Relaxed structures from a DFT study of gaseous WO2Me; name: methyldioxotungsten

They can include metastable forms and fragments. An ion may have rearranged or come apart. Learned potentials proposed many of the starting structures.

The neutral form of W(O)2Me (1 C, 3 H, 2 O and 1 W atoms, doublet), relaxed in ωB97X-D3(BJ):
7
pbc="F F F"
W -1.187 0.084 0.045
O -1.743 -0.818 1.373
O -1.62 1.723 0.173
C 0.871 -0.189 -0.308
H 1.36 -0.846 0.411
H 0.887 -0.696 -1.292
H 1.432 0.741 -0.403

The cation of W(O)2Me (1 C, 3 H, 2 O and 1 W atoms, charge +1, singlet), relaxed in ωB97X-D3(BJ):
7
pbc="F F F"
W 0.816 0.892 -0.396
O 1.714 0.835 1.006
O 1.604 -0.147 -1.433
C -0.814 -0.256 0.14
H -1.351 0.295 0.923
H -0.539 -1.24 0.521
H -1.429 -0.379 -0.761

The anion of W(O)2Me (1 C, 3 H, 2 O and 1 W atoms, charge -1, singlet), relaxed in ωB97X-D3(BJ):
7
pbc="F F F"
W -1.108 -0.043 0.275
O -1.686 -1.361 1.246
O -2.054 1.411 0.235
C 0.958 0.014 -0.306
H 1.618 -0.652 0.254
H 0.871 -0.382 -1.339
H 1.4 1.012 -0.365
